Relaxed crystal structures

Os2Ga5Si (Pnnm), relaxed in r2SCAN:
{"group": "Pnnm", "cell": {"a": 6.247, "b": 6.451, "c": 6.975}, "sites": [["Os", "4g", 0.3275, 0.3437, 0], ["Si", "2c", 0, 0.5, 0], ["Ga", "2d", 0, 0.5, 0.5], ["Ga", "8h", 0.148, 0.1573, 0.2646]]}

Li2Pt2Ga3Si (P-4m2), relaxed in r2SCAN:
{"group": "P-4m2", "cell": {"a": 4.281, "c": 6.084}, "sites": [["Si", "1a", 0, 0, 0], ["Ga", "1b", 0.5, 0.5, 0], ["Ga", "1c", 0.5, 0.5, 0.5], ["Ga", "1d", 0, 0, 0.5], ["Pt", "2g", 0, 0.5, 0.2374], ["Li", "2g", 0, 0.5, 0.7496]]}

Fe2Ga5Si (Pnnm), relaxed in r2SCAN:
{"group": "Pnnm", "cell": {"a": 5.962, "b": 6.161, "c": 6.646}, "sites": [["Fe", "4g", 0.3293, 0.3496, 0], ["Si", "2c", 0, 0.5, 0], ["Ga", "2d", 0, 0.5, 0.5], ["Ga", "8h", 0.1506, 0.1592, 0.2629]]}

Ta7WSi16 (P222), relaxed in r2SCAN:
{"group": "P222", "cell": {"a": 8.502, "b": 4.74, "c": 8.596}, "sites": [["W", "1a", 0, 0, 0], ["Ta", "1e", 0.5, 0.5, 0], ["Ta", "1f", 0.5, 0, 0.5], ["Ta", "1g", 0, 0.5, 0.5], ["Ta", "4u", 0.2496, 0.252, 0.2497], ["Si", "2i", 0.3502, 0, 0], ["Si", "2j", 0.1491, 0, 0.5], ["Si", "2k", 0.1513, 0.5, 0], ["Si", "2l", 0.3495, 0.5, 0.5], ["Si", "4u", 0.6004, 0.2493, 0.2499], ["Si", "4u", 0.9011, 0.2472, 0.2482]]}

Os2Ga5Si (Cmm2), relaxed in r2SCAN:
{"group": "Cmm2", "cell": {"a": 9.148, "b": 9.159, "c": 6.667}, "sites": [["Os", "4d", 0.3375, 0, 0.008], ["Os", "4e", 0, 0.1589, 0.4971], ["Ga", "4c", 0.25, 0.25, -0.001], ["Ga", "4c", 0.25, 0.25, 0.4907], ["Si", "4d", 0.1241, 0, 0.2293], ["Ga", "4d", 0.1549, 0, 0.7334], ["Ga", "4e", 0, 0.3517, 0.2426], ["Ga", "4e", 0, 0.3449, 0.7687]]}

Os2Ga5Si (C2/m), relaxed in revTPSS:
{"group": "C2/m", "cell": {"a": 8.949, "b": 9.384, "c": 6.549, "beta": 87.36}, "sites": [["Os", "4i", 0.3345, 0, 0.013], ["Os", "4h", 0, 0.1509, 0.5], ["Ga", "4e", 0.25, 0.25, 0], ["Ga", "4f", 0.25, 0.25, 0.5], ["Si", "4i", 0.1535, 0, 0.2772], ["Ga", "4i", 0.154, 0, 0.7434], ["Ga", "8j", 0.0012, 0.3556, 0.2529]]}

ReIrGa5Si (C2/m), relaxed in r2SCAN:
{"group": "C2/m", "cell": {"a": 8.999, "b": 9.341, "c": 6.736, "beta": 87.56}, "sites": [["Re", "4i", 0.3318, 0, 0.0127], ["Ir", "4h", 0, 0.1562, 0.5], ["Ga", "4e", 0.25, 0.25, 0], ["Ga", "4f", 0.25, 0.25, 0.5], ["Si", "4i", 0.1527, 0, 0.2781], ["Ga", "4i", 0.1477, 0, 0.7496], ["Ga", "8j", 0.0015, 0.3488, 0.2378]]}

Os2Ga5Si (Pc), relaxed in r2SCAN:
{"group": "Pn", "cell": {"a": 6.477, "b": 6.47, "c": 6.655, "beta": 88.2}, "sites": [["Os", "2a", 0.34, 0.0783, 0], ["Os", "2a", 0.6639, 0.4, 0.984], ["Ga", "2a", 0.0065, 0.2489, -0.0207], ["Ga", "2a", 0.0057, 0.2583, 0.4804], ["Si", "2a", 0.1411, 0.8938, 0.2518], ["Ga", "2a", 0.8595, 0.6096, 0.2349], ["Ga", "2a", 0.1539, 0.9018, 0.7308], ["Ga", "2a", 0.852, 0.6002, 0.7248]]}

Os2Ga5Si (P1), no spin, relaxed in r2SCAN:
{"group": "P1", "cell": {"a": 6.478, "b": 6.479, "c": 6.659, "alpha": 89.78, "beta": 88.22, "gamma": 88.29}, "sites": [["Os", "1a", 0.34, 0.0783, 0], ["Os", "1a", 0.8298, 0.9223, 0.5123], ["Os", "1a", 0.6541, 0.3907, 0.9845], ["Os", "1a", 0.1599, 0.5938, 0.4926], ["Ga", "1a", -0.0017, 0.2396, 0.9916], ["Ga", "1a", 0.5017, 0.7459, 0.4813], ["Ga", "1a", -0.0055, 0.2573, 0.4815], ["Ga", "1a", 0.5018, 0.7374, 0.9953], ["Si", "1a", 0.1204, 0.8769, 0.2338], ["Si", "1a", 0.6469, 0.0905, 0.7729], ["Ga", "1a", 0.867, 0.6204, 0.2109], ["Ga", "1a", 0.3415, 0.3989, 0.7561], ["Ga", "1a", 0.1498, 0.899, 0.7354], ["Ga", "1a", 0.6473, 0.0918, 0.2364], ["Ga", "1a", 0.8419, 0.5933, 0.7265], ["Ga", "1a", 0.3459, 0.3927, 0.2315]]}

Os2Ga5Si (Fmmm), relaxed in r2SCAN:
{"group": "Fmmm", "cell": {"a": 8.528, "b": 8.248, "c": 15.961}, "sites": [["Os", "16j", 0.25, 0.25, 0.0837], ["Si", "8g", 0.1483, 0, 0], ["Ga", "8h", 0, 0.2996, 0], ["Ga", "16m", 0, 0.2461, 0.1704], ["Ga", "16n", 0.2532, 0, 0.1704]]}

Os2Ga5Si (C2/m), no spin, relaxed in r2SCAN:
{"group": "C2/m", "cell": {"a": 6.149, "b": 15.017, "c": 6.143, "beta": 90.84}, "sites": [["Os", "4g", 0, 0.0847, 0], ["Os", "4h", 0, 0.4149, 0.5], ["Ga", "4i", 0.1403, 0, 0.6396], ["Ga", "8j", 0.244, 0.3341, 0.2435], ["Ga", "8j", 0.245, 0.1661, 0.2543], ["Si", "4i", 0.3609, 0, 0.1401]]}
